Relaxed structures from a DFT study of the etch step F2(g) → F (on 1 O and 1 Zr) + F (on 1 Zr) (F2 breaking its F-F bond) on bare monoclinic ZrO2(-111)

They can include metastable forms, forms that only their symmetry keeps from distorting, and reference structures, such as a clean host or a free molecule. Many lattices were held, and may come from another functional. Learned potentials proposed many of the starting structures, and made any amorphous part.

A slab (2 F, 72 O and 36 Zr atoms), relaxed in r2SCAN+rVV10 with the first 36 atoms held:
110
Lattice="11.9703 0 0 -4.9808 11.1149 0 0 0 25" pbc="T T F"
O 8.003 3.232 6
O 2.352 6.937 6
O -3.298 10.642 6
O 10.682 0.442 6.446
O 5.031 4.147 6.446
O -0.619 7.852 6.446
O 4.436 0.532 6.537
O -1.214 4.237 6.537
O 5.106 7.942 6.537
O 8.232 0.659 6.927
Zr 9.528 2.347 6.899
O 2.582 4.364 6.927
Zr 3.877 6.052 6.899
O -3.069 8.069 6.927
Zr -1.773 9.757 6.899
O 1.8 2.027 7.142
O 8.12 5.732 7.142
O 2.47 9.437 7.142
Zr 3.832 2.599 7.155
Zr -1.819 6.304 7.155
Zr 4.501 10.009 7.155
Zr 6.307 0.128 7.431
Zr 0.589 0.353 7.428
Zr 0.657 3.833 7.431
Zr 6.909 4.058 7.428
Zr 6.976 7.538 7.431
Zr 1.258 7.763 7.428
O 5.876 2.143 7.948
O 0.226 5.848 7.948
O 6.546 9.553 7.948
O -0.562 2.257 8.149
O 5.758 5.962 8.149
O 0.108 9.667 8.149
O 8.593 3.098 8.498
O 2.943 6.803 8.498
O -2.708 10.508 8.498
O -1.879 6.654 9.137
O 4.463 10.391 9.131
O 3.766 2.979 9.154
O 6.693 0.205 9.514
O 1.059 3.922 9.522
O 7.359 7.624 9.506
O 0.263 0.327 9.748
O 6.559 4.018 9.732
O 0.916 7.697 9.75
Zr -0.113 5.758 10.043
Zr 6.215 9.487 10.044
Zr 5.518 2.08 10.08
O 4.25 0.457 10.183
O -1.407 4.177 10.166
O 4.908 7.897 10.173
Zr -0.26 2.318 10.298
Zr 6.039 6.001 10.281
Zr 0.397 9.694 10.283
Zr 8.614 3.616 10.505
Zr 2.975 7.309 10.513
Zr -2.676 11.025 10.516
O 9.766 1.729 10.637
O 4.093 5.45 10.636
O -1.569 9.119 10.583
Zr 8.454 0.135 10.733
Zr -2.856 7.536 10.746
Zr 2.876 3.803 10.854
O 8.076 5.598 11.082
O 2.476 9.297 11.056
O 1.786 1.923 11.152
O 7.32 1.991 11.262
O 1.631 5.655 11.324
O -4.014 9.385 11.284
O 4.545 2.89 11.686
O -1.126 6.611 11.675
O 5.233 10.334 11.671
O -0.216 2.939 12.309
O 6.077 6.615 12.283
O 0.414 10.151 12.296
O 8.912 3.649 12.639
O -2.368 10.992 12.605
O 3.239 7.358 12.712
O 8.115 0.075 12.829
O -3.217 7.485 12.857
O 2.634 3.865 13.093
Zr 7.679 2.078 13.333
Zr 1.434 1.885 13.407
Zr 7.695 5.545 13.359
Zr 1.849 5.826 13.355
Zr 2.113 9.265 13.354
Zr -3.605 9.508 13.35
O 0.797 7.621 13.549
O 0.23 0.235 13.553
O 6.528 3.85 13.568
Zr 5.174 10.808 13.635
O 5.768 1.406 13.704
Zr -1.227 7.031 13.655
Zr -1.23 3.573 13.908
Zr 5.202 7.467 13.873
Zr -0.539 10.869 13.91
Zr 4.593 3.071 13.955
O 0.028 5.295 13.984
O 6.471 9.066 13.99
O 9.559 1.691 14.251
O -1.773 9.059 14.296
O 4.001 9.267 14.337
O 3.263 1.539 14.375
O -2.423 5.466 14.352
O 3.579 6.092 14.639
O 0.306 2.686 14.808
O 6.556 6.372 14.777
O 1.021 10.028 14.803
F 3.908 4.914 15.458
F 5.152 2.963 15.821
